Relaxed structures from a DFT study of the reaction AsH2C(CH3)3(g) → AsHC(CH3)3* + H* (dissociative adsorption) at the two atoms of the upper terrace's last dimer (bare Si and bare Si) on otherwise H-covered Si(001)-2×1 with rebonded SB steps

They can include metastable forms and reference structures, such as a clean host or a free molecule. Learned potentials proposed many of the starting structures, and made any amorphous part.

A slab (AsC4H101Si204), relaxed in r2SCAN+rVV10 with the first 128 atoms held:
310
Lattice="15.3748 0 0 0 30.7495 0 0 0 27.5" pbc="T T F"
H 1.922 0.789 6
H 5.766 0.789 6
H 9.609 0.789 6
H 13.453 0.789 6
H 1.922 3.055 6
H 5.766 3.055 6
H 9.609 3.055 6
H 13.453 3.055 6
H 1.922 4.633 6
H 5.766 4.633 6
H 9.609 4.633 6
H 13.453 4.633 6
H 1.922 6.899 6
H 5.766 6.899 6
H 9.609 6.899 6
H 13.453 6.899 6
H 1.922 8.476 6
H 5.766 8.476 6
H 9.609 8.476 6
H 13.453 8.476 6
H 1.922 10.742 6
H 5.766 10.742 6
H 9.609 10.742 6
H 13.453 10.742 6
H 1.922 12.32 6
H 5.766 12.32 6
H 9.609 12.32 6
H 13.453 12.32 6
H 1.922 14.586 6
H 5.766 14.586 6
H 9.609 14.586 6
H 13.453 14.586 6
H 1.922 16.164 6
H 5.766 16.164 6
H 9.609 16.164 6
H 13.453 16.164 6
H 1.922 18.43 6
H 5.766 18.43 6
H 9.609 18.43 6
H 13.453 18.43 6
H 1.922 20.007 6
H 5.766 20.007 6
H 9.609 20.007 6
H 13.453 20.007 6
H 1.922 22.273 6
H 5.766 22.273 6
H 9.609 22.273 6
H 13.453 22.273 6
H 1.922 23.851 6
H 5.766 23.851 6
H 9.609 23.851 6
H 13.453 23.851 6
H 1.922 26.117 6
H 5.766 26.117 6
H 9.609 26.117 6
H 13.453 26.117 6
H 1.922 27.695 6
H 5.766 27.695 6
H 9.609 27.695 6
H 13.453 27.695 6
H 1.922 29.961 6
H 5.766 29.961 6
H 9.609 29.961 6
H 13.453 29.961 6
Si 1.922 1.922 6.968
Si 5.766 1.922 6.968
Si 9.609 1.922 6.968
Si 13.453 1.922 6.968
Si 1.922 5.766 6.968
Si 5.766 5.766 6.968
Si 9.609 5.766 6.968
Si 13.453 5.766 6.968
Si 1.922 9.609 6.968
Si 5.766 9.609 6.968
Si 9.609 9.609 6.968
Si 13.453 9.609 6.968
Si 1.922 13.453 6.968
Si 5.766 13.453 6.968
Si 9.609 13.453 6.968
Si 13.453 13.453 6.968
Si 1.922 17.297 6.968
Si 5.766 17.297 6.968
Si 9.609 17.297 6.968
Si 13.453 17.297 6.968
Si 1.922 21.14 6.968
Si 5.766 21.14 6.968
Si 9.609 21.14 6.968
Si 13.453 21.14 6.968
Si 1.922 24.984 6.968
Si 5.766 24.984 6.968
Si 9.609 24.984 6.968
Si 13.453 24.984 6.968
Si 1.922 28.828 6.968
Si 5.766 28.828 6.968
Si 9.609 28.828 6.968
Si 13.453 28.828 6.968
Si 0 1.922 8.327
Si 3.844 1.922 8.327
Si 7.687 1.922 8.327
Si 11.531 1.922 8.327
Si 0 5.766 8.327
Si 3.844 5.766 8.327
Si 7.687 5.766 8.327
Si 11.531 5.766 8.327
Si 0 9.609 8.327
Si 3.844 9.609 8.327
Si 7.687 9.609 8.327
Si 11.531 9.609 8.327
Si 0 13.453 8.327
Si 3.844 13.453 8.327
Si 7.687 13.453 8.327
Si 11.531 13.453 8.327
Si 0 17.297 8.327
Si 3.844 17.297 8.327
Si 7.687 17.297 8.327
Si 11.531 17.297 8.327
Si 0 21.14 8.327
Si 3.844 21.14 8.327
Si 7.687 21.14 8.327
Si 11.531 21.14 8.327
Si 0 24.984 8.327
Si 3.844 24.984 8.327
Si 7.687 24.984 8.327
Si 11.531 24.984 8.327
Si 0 28.828 8.327
Si 3.844 28.828 8.327
Si 7.687 28.828 8.327
Si 11.531 28.828 8.327
Si 0 3.844 9.63
Si 3.844 3.844 9.63
Si 7.688 3.844 9.63
Si 11.531 3.844 9.629
Si 3.858 11.526 9.615
Si 7.666 11.525 9.613
Si 11.55 11.526 9.615
Si 15.349 11.527 9.619
Si 3.864 26.911 9.616
Si 7.668 26.911 9.616
Si 11.551 26.911 9.615
Si 15.355 26.911 9.615
Si 3.868 15.38 9.668
Si 7.67 15.38 9.67
Si 11.559 15.381 9.67
Si 15.346 15.38 9.67
Si 3.873 19.22 9.709
Si 7.656 19.219 9.71
Si 11.565 19.22 9.71
Si 15.336 19.217 9.713
Si 3.869 23.056 9.669
Si 7.664 23.056 9.669
Si 11.556 23.057 9.668
Si 15.35 23.056 9.669
Si 3.844 7.717 9.793
Si 7.689 7.718 9.795
Si 11.536 7.717 9.793
Si 15.371 7.719 9.796
Si 3.846 30.719 9.794
Si 7.686 30.719 9.794
Si 11.533 30.719 9.794
Si 15.373 30.719 9.794
Si 1.922 3.844 10.944
Si 5.766 3.843 10.944
Si 9.61 3.843 10.944
Si 13.453 3.844 10.945
Si 1.919 11.498 10.871
Si 9.607 11.491 10.863
Si 1.922 26.94 10.869
Si 9.61 26.941 10.869
Si 5.762 11.577 10.952
Si 13.448 11.584 10.965
Si 1.921 15.381 10.952
Si 9.615 15.383 10.958
Si 1.919 19.218 11.005
Si 9.612 19.224 11.004
Si 1.922 23.056 10.953
Si 9.61 23.058 10.953
Si 5.766 26.857 10.958
Si 13.453 26.857 10.957
Si 5.768 15.428 11.067
Si 13.453 15.428 11.08
Si 5.766 23.01 11.073
Si 13.453 23.008 11.073
Si 1.921 7.758 11.234
Si 5.765 7.773 11.24
Si 9.615 7.757 11.234
Si 13.452 7.783 11.249
Si 5.763 19.224 11.167
Si 13.448 19.211 11.182
Si 1.922 30.679 11.234
Si 5.766 30.659 11.244
Si 9.61 30.679 11.234
Si 13.453 30.659 11.244
Si 1.916 13.395 12.164
Si 9.639 13.388 12.155
Si 1.922 25.043 12.161
Si 9.611 25.045 12.161
Si 5.759 13.469 12.33
Si 13.431 13.473 12.35
Si 1.915 17.269 12.304
Si 9.642 17.276 12.302
Si 1.921 21.167 12.304
Si 9.614 21.17 12.304
Si 5.767 24.967 12.339
Si 13.453 24.966 12.337
Si 1.922 2.01 12.428
Si 5.766 2.003 12.426
Si 9.61 2.009 12.428
Si 13.453 2.003 12.425
Si 1.922 5.678 12.428
Si 5.766 5.683 12.425
Si 9.611 5.677 12.427
Si 13.453 5.686 12.425
Si 1.919 9.849 12.527
Si 9.634 9.847 12.521
Si 5.76 17.277 12.544
Si 1.922 28.588 12.525
Si 9.61 28.59 12.525
Si 5.764 9.873 12.552
Si 13.445 9.885 12.567
Si 13.428 17.267 12.572
Si 5.768 21.166 12.556
Si 13.45 21.163 12.555
Si 5.766 28.558 12.559
Si 13.453 28.558 12.559
Si 7.757 13.103 13.52
Si -0.001 2.638 13.641
Si 3.845 2.638 13.641
Si 7.686 2.638 13.641
Si 11.533 2.637 13.641
Si 3.845 5.049 13.64
Si 7.687 5.049 13.639
Si 11.534 5.048 13.641
Si 15.373 5.049 13.64
Si 0.052 13.136 13.565
Si 3.78 13.131 13.567
Si 11.454 13.191 13.612
Si 0.062 25.304 13.566
Si 3.782 25.304 13.566
Si 7.752 25.307 13.567
Si 11.47 25.303 13.568
Si 0.02 10.637 13.738
Si 3.822 10.632 13.735
Si 7.722 10.612 13.71
Si 11.513 10.677 13.746
Si 0.024 27.802 13.736
Si 3.82 27.803 13.736
Si 7.712 27.804 13.735
Si 11.508 27.802 13.736
Si 11.402 17.105 13.845
Si 0.105 17.181 13.801
Si 3.727 17.186 13.799
Si 7.808 17.227 13.764
Si 11.417 21.248 13.809
Si 0.114 21.256 13.803
Si 3.729 21.258 13.802
Si 7.806 21.266 13.803
Si 8.58 15.085 14.697
Si 0.701 15.069 14.899
Si 3.122 15.072 14.889
Si 0.711 23.37 14.899
Si 3.132 23.371 14.899
Si 8.403 23.376 14.9
Si 10.823 23.367 14.9
H 0 2.113 15.039
H 3.845 2.112 15.039
H 7.687 2.113 15.039
H 11.532 2.11 15.039
H 0 5.575 15.039
H 3.845 5.575 15.038
H 7.687 5.575 15.038
H 11.532 5.573 15.039
Si 0.711 19.217 14.978
Si 3.126 19.221 14.978
Si 8.422 19.234 14.973
Si 10.837 19.195 14.972
H 0.042 10.147 15.148
H 3.813 10.146 15.148
H 11.484 10.146 15.143
H 7.729 10.152 15.134
H 0.04 28.294 15.145
H 3.804 28.294 15.145
H 7.727 28.296 15.145
H 11.492 28.294 15.145
Si 10.936 15.056 15.181
H 6.347 12.436 16.027
H 0.235 15.07 16.318
H 3.605 15.078 16.309
H 0.228 23.37 16.313
H 3.616 23.37 16.313
H 7.916 23.374 16.313
H 11.305 23.373 16.314
H 0.223 19.219 16.391
H 3.622 19.216 16.389
H 7.909 19.208 16.379
H 11.301 19.223 16.393
H 8.817 12.385 16.691
As 7.49 15.092 16.85
H 6.109 15.695 16.852
C 6.098 12.627 17.074
H 5.153 13.175 17.11
H 5.945 11.657 17.556
C 8.531 12.596 17.724
C 7.217 13.367 17.8
H 8.167 15.968 17.867
H 8.408 11.639 18.238
H 9.351 13.136 18.201
C 6.825 13.676 19.239
H 5.906 14.263 19.292
H 6.647 12.734 19.766
H 7.614 14.211 19.771

A slab (AsC4H101Si204), relaxed in r2SCAN+rVV10 with the first 128 atoms held:
310
Lattice="15.3748 0 0 0 30.7495 0 0 0 27.5" pbc="T T F"
H 1.922 0.789 6
H 5.766 0.789 6
H 9.609 0.789 6
H 13.453 0.789 6
H 1.922 3.055 6
H 5.766 3.055 6
H 9.609 3.055 6
H 13.453 3.055 6
H 1.922 4.633 6
H 5.766 4.633 6
H 9.609 4.633 6
H 13.453 4.633 6
H 1.922 6.899 6
H 5.766 6.899 6
H 9.609 6.899 6
H 13.453 6.899 6
H 1.922 8.476 6
H 5.766 8.476 6
H 9.609 8.476 6
H 13.453 8.476 6
H 1.922 10.742 6
H 5.766 10.742 6
H 9.609 10.742 6
H 13.453 10.742 6
H 1.922 12.32 6
H 5.766 12.32 6
H 9.609 12.32 6
H 13.453 12.32 6
H 1.922 14.586 6
H 5.766 14.586 6
H 9.609 14.586 6
H 13.453 14.586 6
H 1.922 16.164 6
H 5.766 16.164 6
H 9.609 16.164 6
H 13.453 16.164 6
H 1.922 18.43 6
H 5.766 18.43 6
H 9.609 18.43 6
H 13.453 18.43 6
H 1.922 20.007 6
H 5.766 20.007 6
H 9.609 20.007 6
H 13.453 20.007 6
H 1.922 22.273 6
H 5.766 22.273 6
H 9.609 22.273 6
H 13.453 22.273 6
H 1.922 23.851 6
H 5.766 23.851 6
H 9.609 23.851 6
H 13.453 23.851 6
H 1.922 26.117 6
H 5.766 26.117 6
H 9.609 26.117 6
H 13.453 26.117 6
H 1.922 27.695 6
H 5.766 27.695 6
H 9.609 27.695 6
H 13.453 27.695 6
H 1.922 29.961 6
H 5.766 29.961 6
H 9.609 29.961 6
H 13.453 29.961 6
Si 1.922 1.922 6.968
Si 5.766 1.922 6.968
Si 9.609 1.922 6.968
Si 13.453 1.922 6.968
Si 1.922 5.766 6.968
Si 5.766 5.766 6.968
Si 9.609 5.766 6.968
Si 13.453 5.766 6.968
Si 1.922 9.609 6.968
Si 5.766 9.609 6.968
Si 9.609 9.609 6.968
Si 13.453 9.609 6.968
Si 1.922 13.453 6.968
Si 5.766 13.453 6.968
Si 9.609 13.453 6.968
Si 13.453 13.453 6.968
Si 1.922 17.297 6.968
Si 5.766 17.297 6.968
Si 9.609 17.297 6.968
Si 13.453 17.297 6.968
Si 1.922 21.14 6.968
Si 5.766 21.14 6.968
Si 9.609 21.14 6.968
Si 13.453 21.14 6.968
Si 1.922 24.984 6.968
Si 5.766 24.984 6.968
Si 9.609 24.984 6.968
Si 13.453 24.984 6.968
Si 1.922 28.828 6.968
Si 5.766 28.828 6.968
Si 9.609 28.828 6.968
Si 13.453 28.828 6.968
Si 0 1.922 8.327
Si 3.844 1.922 8.327
Si 7.687 1.922 8.327
Si 11.531 1.922 8.327
Si 0 5.766 8.327
Si 3.844 5.766 8.327
Si 7.687 5.766 8.327
Si 11.531 5.766 8.327
Si 0 9.609 8.327
Si 3.844 9.609 8.327
Si 7.687 9.609 8.327
Si 11.531 9.609 8.327
Si 0 13.453 8.327
Si 3.844 13.453 8.327
Si 7.687 13.453 8.327
Si 11.531 13.453 8.327
Si 0 17.297 8.327
Si 3.844 17.297 8.327
Si 7.687 17.297 8.327
Si 11.531 17.297 8.327
Si 0 21.14 8.327
Si 3.844 21.14 8.327
Si 7.687 21.14 8.327
Si 11.531 21.14 8.327
Si 0 24.984 8.327
Si 3.844 24.984 8.327
Si 7.687 24.984 8.327
Si 11.531 24.984 8.327
Si 0 28.828 8.327
Si 3.844 28.828 8.327
Si 7.687 28.828 8.327
Si 11.531 28.828 8.327
Si 0 3.844 9.63
Si 3.844 3.844 9.63
Si 7.688 3.844 9.63
Si 11.531 3.844 9.629
Si 3.858 11.526 9.614
Si 7.667 11.525 9.613
Si 11.55 11.525 9.615
Si 15.348 11.527 9.618
Si 3.864 26.911 9.615
Si 7.669 26.911 9.616
Si 11.552 26.911 9.615
Si 15.356 26.911 9.615
Si 3.869 15.381 9.67
Si 7.67 15.38 9.671
Si 11.557 15.382 9.672
Si 15.346 15.38 9.671
Si 3.874 19.219 9.71
Si 7.656 19.219 9.71
Si 11.563 19.218 9.712
Si 15.336 19.217 9.714
Si 3.869 23.057 9.668
Si 7.664 23.057 9.668
Si 11.559 23.058 9.666
Si 15.351 23.057 9.668
Si 3.844 7.717 9.792
Si 7.689 7.718 9.795
Si 11.535 7.717 9.793
Si 15.371 7.718 9.795
Si 3.846 30.719 9.794
Si 7.686 30.719 9.794
Si 11.534 30.719 9.794
Si 15.373 30.719 9.794
Si 1.922 3.844 10.944
Si 5.766 3.843 10.944
Si 9.61 3.843 10.944
Si 13.453 3.844 10.945
Si 1.918 11.497 10.869
Si 9.607 11.489 10.863
Si 9.614 23.062 10.948
Si 1.923 26.94 10.869
Si 9.611 26.943 10.868
Si 5.762 11.576 10.951
Si 13.447 11.584 10.965
Si 1.921 15.381 10.953
Si 9.613 15.383 10.963
Si 1.92 19.217 11.006
Si 9.609 19.22 11.008
Si 1.923 23.056 10.953
Si 5.766 26.858 10.957
Si 13.454 26.858 10.957
Si 5.77 15.428 11.071
Si 13.452 15.428 11.08
Si 5.766 23.012 11.071
Si 13.455 23.009 11.072
Si 1.921 7.757 11.233
Si 5.765 7.773 11.238
Si 9.615 7.758 11.235
Si 13.452 7.783 11.249
Si 5.764 19.222 11.169
Si 13.447 19.21 11.183
Si 1.922 30.679 11.234
Si 5.766 30.66 11.244
Si 9.61 30.681 11.233
Si 13.453 30.66 11.244
Si 1.916 13.394 12.162
Si 9.64 13.385 12.156
Si 1.923 25.043 12.161
Si 9.612 25.046 12.159
Si 5.763 13.467 12.33
Si 1.916 17.268 12.306
Si 9.632 17.273 12.317
Si 1.923 21.167 12.304
Si 9.619 21.175 12.295
Si 5.768 24.968 12.338
Si 13.454 24.967 12.336
Si 1.922 2.01 12.428
Si 5.766 2.003 12.426
Si 9.61 2.01 12.428
Si 13.453 2.003 12.426
Si 1.922 5.678 12.428
Si 5.766 5.683 12.425
Si 9.611 5.677 12.427
Si 13.453 5.686 12.425
Si 13.43 13.473 12.35
Si 1.918 9.848 12.525
Si 9.633 9.846 12.523
Si 5.764 9.871 12.549
Si 1.922 28.588 12.525
Si 9.611 28.591 12.524
Si 13.444 9.885 12.566
Si 5.762 17.277 12.551
Si 13.425 17.265 12.574
Si 5.767 21.167 12.552
Si 13.453 21.164 12.553
Si 5.766 28.559 12.558
Si 13.454 28.558 12.558
Si 7.759 13.09 13.519
Si -0.001 2.638 13.641
Si 3.845 2.638 13.641
Si 7.686 2.638 13.641
Si 11.533 2.638 13.641
Si 3.845 5.049 13.64
Si 7.687 5.049 13.639
Si 11.534 5.048 13.641
Si 15.373 5.049 13.64
Si 0.052 13.135 13.564
Si 3.782 13.127 13.563
Si 11.454 13.192 13.614
Si 0.063 25.304 13.566
Si 3.783 25.304 13.566
Si 7.752 25.31 13.565
Si 11.471 25.305 13.566
Si 0.02 10.636 13.736
Si 3.821 10.627 13.731
Si 7.719 10.606 13.714
Si 11.513 10.677 13.747
Si 0.024 27.802 13.736
Si 3.821 27.803 13.736
Si 7.713 27.807 13.734
Si 11.509 27.803 13.735
Si 11.4 17.102 13.849
Si 0.104 17.18 13.802
Si 3.728 17.182 13.804
Si 7.801 17.225 13.793
Si 0.115 21.256 13.803
Si 3.731 21.258 13.803
Si 7.81 21.28 13.786
Si 11.42 21.253 13.804
Si 8.583 15.071 14.704
Si 0.702 15.066 14.898
Si 3.122 15.063 14.889
Si 0.712 23.369 14.899
Si 3.132 23.371 14.899
Si 8.404 23.38 14.896
Si 10.824 23.37 14.898
H 0 2.112 15.039
H 3.845 2.112 15.039
H 7.687 2.113 15.039
H 11.532 2.111 15.039
H 0 5.574 15.039
H 3.845 5.575 15.038
H 7.687 5.575 15.038
H 11.532 5.573 15.039
Si 0.711 19.216 14.979
Si 3.126 19.22 14.979
Si 10.842 19.2 14.966
Si 8.429 19.26 14.959
H 0.043 10.146 15.147
H 3.81 10.14 15.143
H 7.724 10.139 15.133
H 11.488 10.144 15.143
H 0.04 28.293 15.146
H 3.805 28.294 15.146
H 7.728 28.297 15.144
H 11.493 28.295 15.145
Si 10.934 15.057 15.189
H 0.236 15.067 16.318
H 3.602 15.055 16.31
H 0.23 23.369 16.314
H 3.616 23.369 16.314
H 7.915 23.37 16.308
H 11.306 23.373 16.313
H 0.224 19.22 16.392
H 3.622 19.217 16.391
H 11.294 19.232 16.392
H 7.929 19.29 16.367
H 6.086 14.159 16.651
H 6.401 17.515 16.676
As 7.465 14.744 16.821
H 5.147 16.576 17.505
H 8.874 17.309 17.485
H 8.131 13.626 17.574
C 6.105 17.084 17.635
C 7.171 16.148 18.197
H 5.955 17.913 18.333
C 8.503 16.858 18.406
H 9.27 16.18 18.785
H 8.367 17.661 19.138
H 5.761 14.916 19.315
C 6.688 15.471 19.473
H 7.438 14.793 19.883
H 6.488 16.241 20.225

A slab (AsC4H101Si204), relaxed in r2SCAN+rVV10 with the first 128 atoms held:
310
Lattice="15.3748 0 0 0 30.7495 0 0 0 27.5" pbc="T T F"
H 1.922 0.789 6
H 5.766 0.789 6
H 9.609 0.789 6
H 13.453 0.789 6
H 1.922 3.055 6
H 5.766 3.055 6
H 9.609 3.055 6
H 13.453 3.055 6
H 1.922 4.633 6
H 5.766 4.633 6
H 9.609 4.633 6
H 13.453 4.633 6
H 1.922 6.899 6
H 5.766 6.899 6
H 9.609 6.899 6
H 13.453 6.899 6
H 1.922 8.476 6
H 5.766 8.476 6
H 9.609 8.476 6
H 13.453 8.476 6
H 1.922 10.742 6
H 5.766 10.742 6
H 9.609 10.742 6
H 13.453 10.742 6
H 1.922 12.32 6
H 5.766 12.32 6
H 9.609 12.32 6
H 13.453 12.32 6
H 1.922 14.586 6
H 5.766 14.586 6
H 9.609 14.586 6
H 13.453 14.586 6
H 1.922 16.164 6
H 5.766 16.164 6
H 9.609 16.164 6
H 13.453 16.164 6
H 1.922 18.43 6
H 5.766 18.43 6
H 9.609 18.43 6
H 13.453 18.43 6
H 1.922 20.007 6
H 5.766 20.007 6
H 9.609 20.007 6
H 13.453 20.007 6
H 1.922 22.273 6
H 5.766 22.273 6
H 9.609 22.273 6
H 13.453 22.273 6
H 1.922 23.851 6
H 5.766 23.851 6
H 9.609 23.851 6
H 13.453 23.851 6
H 1.922 26.117 6
H 5.766 26.117 6
H 9.609 26.117 6
H 13.453 26.117 6
H 1.922 27.695 6
H 5.766 27.695 6
H 9.609 27.695 6
H 13.453 27.695 6
H 1.922 29.961 6
H 5.766 29.961 6
H 9.609 29.961 6
H 13.453 29.961 6
Si 1.922 1.922 6.968
Si 5.766 1.922 6.968
Si 9.609 1.922 6.968
Si 13.453 1.922 6.968
Si 1.922 5.766 6.968
Si 5.766 5.766 6.968
Si 9.609 5.766 6.968
Si 13.453 5.766 6.968
Si 1.922 9.609 6.968
Si 5.766 9.609 6.968
Si 9.609 9.609 6.968
Si 13.453 9.609 6.968
Si 1.922 13.453 6.968
Si 5.766 13.453 6.968
Si 9.609 13.453 6.968
Si 13.453 13.453 6.968
Si 1.922 17.297 6.968
Si 5.766 17.297 6.968
Si 9.609 17.297 6.968
Si 13.453 17.297 6.968
Si 1.922 21.14 6.968
Si 5.766 21.14 6.968
Si 9.609 21.14 6.968
Si 13.453 21.14 6.968
Si 1.922 24.984 6.968
Si 5.766 24.984 6.968
Si 9.609 24.984 6.968
Si 13.453 24.984 6.968
Si 1.922 28.828 6.968
Si 5.766 28.828 6.968
Si 9.609 28.828 6.968
Si 13.453 28.828 6.968
Si 0 1.922 8.327
Si 3.844 1.922 8.327
Si 7.687 1.922 8.327
Si 11.531 1.922 8.327
Si 0 5.766 8.327
Si 3.844 5.766 8.327
Si 7.687 5.766 8.327
Si 11.531 5.766 8.327
Si 0 9.609 8.327
Si 3.844 9.609 8.327
Si 7.687 9.609 8.327
Si 11.531 9.609 8.327
Si 0 13.453 8.327
Si 3.844 13.453 8.327
Si 7.687 13.453 8.327
Si 11.531 13.453 8.327
Si 0 17.297 8.327
Si 3.844 17.297 8.327
Si 7.687 17.297 8.327
Si 11.531 17.297 8.327
Si 0 21.14 8.327
Si 3.844 21.14 8.327
Si 7.687 21.14 8.327
Si 11.531 21.14 8.327
Si 0 24.984 8.327
Si 3.844 24.984 8.327
Si 7.687 24.984 8.327
Si 11.531 24.984 8.327
Si 0 28.828 8.327
Si 3.844 28.828 8.327
Si 7.687 28.828 8.327
Si 11.531 28.828 8.327
Si 0 3.844 9.63
Si 3.844 3.844 9.63
Si 7.687 3.844 9.629
Si 11.53 3.844 9.63
Si 3.868 11.527 9.617
Si 7.669 11.526 9.616
Si 11.553 11.525 9.613
Si 15.359 11.526 9.615
Si 3.863 26.911 9.615
Si 7.667 26.911 9.615
Si 11.55 26.911 9.616
Si 15.355 26.911 9.616
Si 3.871 15.38 9.67
Si 7.661 15.38 9.671
Si 11.549 15.38 9.67
Si 15.35 15.38 9.669
Si 3.88 19.218 9.713
Si 7.653 19.22 9.71
Si 11.563 19.219 9.71
Si 15.344 19.219 9.709
Si 3.868 23.057 9.668
Si 7.662 23.057 9.668
Si 11.555 23.056 9.669
Si 15.349 23.056 9.669
Si 0 7.717 9.792
Si 3.848 7.718 9.795
Si 7.683 7.717 9.793
Si 11.53 7.718 9.794
Si 3.845 30.719 9.794
Si 7.685 30.719 9.794
Si 11.533 30.719 9.794
Si 15.373 30.719 9.794
Si 1.922 3.843 10.944
Si 5.765 3.844 10.944
Si 9.609 3.843 10.944
Si 13.453 3.843 10.944
Si 1.925 11.498 10.869
Si 9.613 11.492 10.865
Si 1.921 26.94 10.869
Si 9.608 26.941 10.869
Si 5.77 11.583 10.963
Si 13.455 11.578 10.954
Si 1.922 15.381 10.952
Si 9.605 15.38 10.96
Si 1.924 19.218 11.006
Si 9.608 19.224 11.004
Si 1.922 23.056 10.953
Si 9.608 23.058 10.953
Si 5.765 26.857 10.957
Si 13.452 26.857 10.958
Si 5.765 15.429 11.078
Si 13.449 15.427 11.069
Si 5.765 23.009 11.073
Si 13.452 23.01 11.073
Si 1.923 7.758 11.233
Si 5.766 7.782 11.248
Si 9.604 7.757 11.234
Si 13.454 7.773 11.239
Si 5.769 19.213 11.18
Si 13.454 19.223 11.169
Si 1.922 30.679 11.234
Si 5.765 30.659 11.244
Si 9.609 30.68 11.233
Si 13.453 30.659 11.244
Si 1.927 13.394 12.163
Si 9.588 13.387 12.161
Si 1.921 25.043 12.161
Si 9.608 25.045 12.161
Si 5.783 13.472 12.345
Si 13.456 13.47 12.335
Si 1.927 17.268 12.305
Si 9.58 17.275 12.303
Si 1.922 21.167 12.304
Si 9.604 21.171 12.303
Si 5.765 24.967 12.337
Si 13.451 24.967 12.339
Si 1.922 2.009 12.428
Si 5.765 2.003 12.425
Si 9.609 2.009 12.428
Si 13.453 2.003 12.426
Si 1.922 5.678 12.428
Si 5.766 5.685 12.425
Si 9.607 5.677 12.427
Si 13.453 5.683 12.425
Si 1.925 9.849 12.525
Si 9.587 9.846 12.522
Si 13.455 9.871 12.55
Si 13.458 17.276 12.546
Si 1.921 28.588 12.525
Si 9.608 28.59 12.524
Si 5.773 9.884 12.566
Si 5.786 17.269 12.567
Si 5.767 21.164 12.554
Si 13.451 21.165 12.557
Si 5.765 28.558 12.559
Si 13.453 28.558 12.559
Si 11.465 13.099 13.54
Si 3.845 2.638 13.641
Si 7.685 2.637 13.641
Si 11.532 2.638 13.641
Si 15.373 2.638 13.641
Si 3.846 5.049 13.64
Si 7.685 5.048 13.641
Si 11.531 5.049 13.639
Si 15.373 5.049 13.64
Si 0.063 13.13 13.566
Si 3.791 13.135 13.565
Si 7.761 13.189 13.603
Si 0.062 25.304 13.566
Si 3.781 25.304 13.566
Si 7.748 25.304 13.567
Si 11.467 25.307 13.567
Si 0.022 10.63 13.732
Si 3.823 10.636 13.736
Si 11.499 10.607 13.714
Si 7.705 10.676 13.744
Si 0.023 27.803 13.736
Si 3.82 27.802 13.736
Si 7.71 27.802 13.736
Si 11.506 27.805 13.735
Si 7.811 17.113 13.834
Si 0.116 17.184 13.802
Si 3.737 17.181 13.801
Si 11.411 17.227 13.773
Si 0.115 21.258 13.803
Si 3.729 21.256 13.802
Si 7.8 21.251 13.807
Si 11.411 21.267 13.802
Si 10.624 15.085 14.705
Si 0.72 15.067 14.892
Si 3.141 15.068 14.898
Si 0.712 23.371 14.9
Si 3.132 23.37 14.899
Si 8.395 23.368 14.899
Si 10.815 23.377 14.9
H -0.001 2.112 15.039
H 3.844 2.112 15.039
H 7.686 2.11 15.039
H 11.532 2.113 15.039
H 3.844 5.574 15.039
H 7.687 5.573 15.039
H 11.532 5.575 15.037
H 15.373 5.575 15.038
Si 0.718 19.22 14.978
Si 3.133 19.217 14.978
Si 8.379 19.197 14.969
Si 10.794 19.237 14.974
H 0.033 10.141 15.144
H 3.802 10.146 15.147
H 7.732 10.148 15.143
H 11.491 10.132 15.131
H 0.039 28.294 15.146
H 3.804 28.294 15.145
H 7.726 28.295 15.145
H 11.491 28.297 15.145
Si 8.264 15.065 15.157
H 0.238 15.068 16.311
H 3.61 15.069 16.317
H 0.227 23.369 16.313
H 3.615 23.37 16.313
H 7.912 23.373 16.314
H 11.301 23.374 16.313
H 0.223 19.216 16.389
H 3.621 19.219 16.39
H 7.912 19.221 16.39
H 11.305 19.219 16.381
H 10.105 12.473 16.708
H 13.161 14.892 16.793
H 11.807 12.048 16.949
As 11.665 15.058 16.877
C 10.899 12.384 17.454
H 11.593 16.349 17.647
H 9.028 14.333 18.097
H 10.604 11.605 18.164
C 11.109 13.689 18.212
H 13.149 13.2 18.806
C 9.808 14.173 18.844
C 12.218 13.561 19.248
H 9.95 15.1 19.404
H 9.458 13.41 19.545
H 12.417 14.507 19.754
H 11.906 12.838 20.008
